Relaxed point defects in RhI3 (C2/m)

Each is one defect in a periodic cell, named by the atoms that it adds and removes. Nearby atoms may have rearranged, and its site needn't be the most stable one. Unless it was free, the lattice is the bulk crystal's, which may come from another functional.

One interstitial H atom (HI36Rh12, charge +1), relaxed in r2SCAN+rVV10:
49
Lattice="0 -11.7738 0 -10.198 -5.8869 0.0173 4.1739 0 -13.0207" pbc="T T T"
Rh -2.555 -13.733 -13
Rh -5.98 -7.837 -12.987
Rh 0.835 -7.843 -12.998
Rh -5.947 -15.717 -12.907
I -1.519 -11.755 -11.521
I -4.778 -9.709 -11.519
I 2.005 -9.707 -11.477
I -1.382 -7.949 -11.527
I 1.822 -5.875 -11.483
I -1.377 -3.839 -11.512
I 2.016 -2.075 -11.507
I -4.749 -13.745 -11.445
I -4.967 -5.917 -11.414
H -3.844 -14.203 -9.974
I -2.618 -13.835 -8.109
I 1.014 -11.808 -8.061
I -2.379 -5.948 -8.09
I 0.831 -3.847 -8.067
I -5.98 -15.645 -8.012
I -5.826 -11.794 -8.017
I -2.567 -9.744 -8.016
I -5.956 -7.973 -7.995
I 0.837 -7.983 -8.034
Rh -1.39 -3.97 -6.6
Rh -4.796 -13.769 -6.533
Rh -4.768 -9.844 -6.512
Rh 2.014 -9.85 -6.532
Rh -1.375 -7.877 -6.536
Rh 2.008 -1.994 -6.546
I -0.379 -5.88 -5.059
I -3.586 -3.871 -5.065
I -0.22 -2.094 -5.091
I -6.965 -13.901 -5.011
I -3.77 -11.816 -5.008
I -6.987 -9.731 -5.016
I -0.175 -9.714 -5.017
I -3.557 -8 -5.014
I -7.202 -5.928 -4.991
I -4.559 -13.854 -1.494
I -7.728 -11.781 -1.519
I -4.533 -9.679 -1.502
I -7.953 -7.944 -1.487
I -4.314 -5.899 -1.525
I -1.158 -3.774 -1.503
I -7.938 -15.622 -1.434
I -0.953 -11.725 -1.44
I -1.086 -7.938 -1.418
Rh -6.735 -9.804 -0.004
Rh -3.341 -3.924 0.001

One interstitial H atom (HI36Rh12, charge -1), loosely relaxed in r2SCAN+rVV10:
49
Lattice="0 -11.7738 0 -10.198 -5.8869 0.0173 4.1739 0 -13.0207" pbc="T T T"
Rh -2.597 -13.669 -13.004
Rh 0.744 -3.849 -12.99
Rh -5.983 -7.885 -12.859
H -5.363 -16.423 -12.101
I -4.875 -9.943 -11.582
I 1.999 -9.551 -11.579
I -4.822 -13.724 -11.531
I -1.552 -11.728 -11.491
I -1.425 -7.955 -11.486
I 1.75 -5.825 -11.515
I -1.457 -3.756 -11.472
I 1.982 -2.066 -11.438
I -4.81 -6.428 -10.949
I -5.941 -15.596 -8.004
I -2.535 -13.858 -8.012
I -5.741 -11.793 -8.008
I 1.063 -11.789 -8.027
I -2.546 -9.707 -7.99
I -5.936 -7.991 -7.953
I 0.867 -7.977 -8.006
I -2.336 -5.903 -8.02
I 0.868 -3.817 -7.989
Rh -4.737 -13.753 -6.495
Rh -4.74 -9.837 -6.471
Rh 2.064 -9.83 -6.499
Rh -1.338 -7.856 -6.491
Rh -1.335 -3.937 -6.5
Rh 2.056 -1.969 -6.482
I -6.929 -13.869 -4.988
I -3.726 -11.808 -4.951
I -6.951 -9.715 -4.966
I -0.139 -9.706 -4.977
I -3.536 -7.992 -4.984
I -0.332 -5.884 -4.982
I -3.549 -3.844 -4.997
I -0.156 -2.085 -4.98
I -7.134 -5.894 -4.946
I -1.377 -7.683 -1.741
I -7.743 -11.749 -1.564
I -7.988 -15.516 -1.466
I -4.56 -13.743 -1.472
I -4.601 -9.617 -1.513
I -4.537 -5.762 -1.487
I -1.252 -3.671 -1.508
I -8.002 -7.914 -1.407
I -0.881 -11.708 -1.342
Rh -0.027 -9.561 -0.095
Rh -6.784 -9.807 0.006
Rh -3.448 -7.746 -0.036

One interstitial H atom (HI36Rh12, atomic moments summing to 0.8 μB), relaxed in r2SCAN+rVV10:
49
Lattice="0 -11.7738 0 -10.198 -5.8869 0.0173 4.1739 0 -13.0207" pbc="T T T"
Rh 0.77 -3.857 -13.01
Rh -5.982 -7.87 -12.939
H -5.68 -16.486 -11.806
I 1.979 -9.59 -11.573
I -4.815 -13.736 -11.537
I -1.569 -11.742 -11.501
I -4.833 -9.832 -11.531
I -1.4 -7.955 -11.493
I 1.761 -5.825 -11.509
I -1.442 -3.756 -11.507
I 1.995 -2.047 -11.477
I -4.809 -6.276 -11.155
I -5.937 -15.6 -7.987
I -2.536 -13.85 -7.999
I -5.748 -11.789 -7.994
I 1.06 -11.786 -8.009
I -2.543 -9.707 -7.982
I -5.931 -7.975 -7.957
I 0.866 -7.97 -7.993
I -2.336 -5.901 -8.004
I 0.863 -3.821 -7.988
Rh -4.737 -13.748 -6.484
Rh -4.738 -9.83 -6.47
Rh 2.065 -9.824 -6.491
Rh -1.34 -7.858 -6.482
Rh -1.337 -3.933 -6.491
Rh 2.057 -1.973 -6.483
I -6.932 -13.859 -4.979
I -3.731 -11.793 -4.954
I -6.947 -9.716 -4.962
I -0.14 -9.714 -4.979
I -3.538 -7.974 -4.979
I -0.333 -5.886 -4.974
I -3.544 -3.834 -4.982
I -0.144 -2.08 -4.984
I -7.137 -5.895 -4.948
I -7.753 -11.728 -1.556
I -1.292 -7.754 -1.64
I -7.994 -15.523 -1.493
I -4.569 -13.771 -1.502
I -4.594 -9.628 -1.518
I -7.977 -7.927 -1.462
I -4.476 -5.785 -1.504
I -1.217 -3.717 -1.51
I -0.909 -11.725 -1.431
Rh -0.003 -9.617 -0.08
Rh -6.779 -13.672 -0.008
Rh -6.771 -9.797 0.008
Rh -3.423 -7.757 -0.035
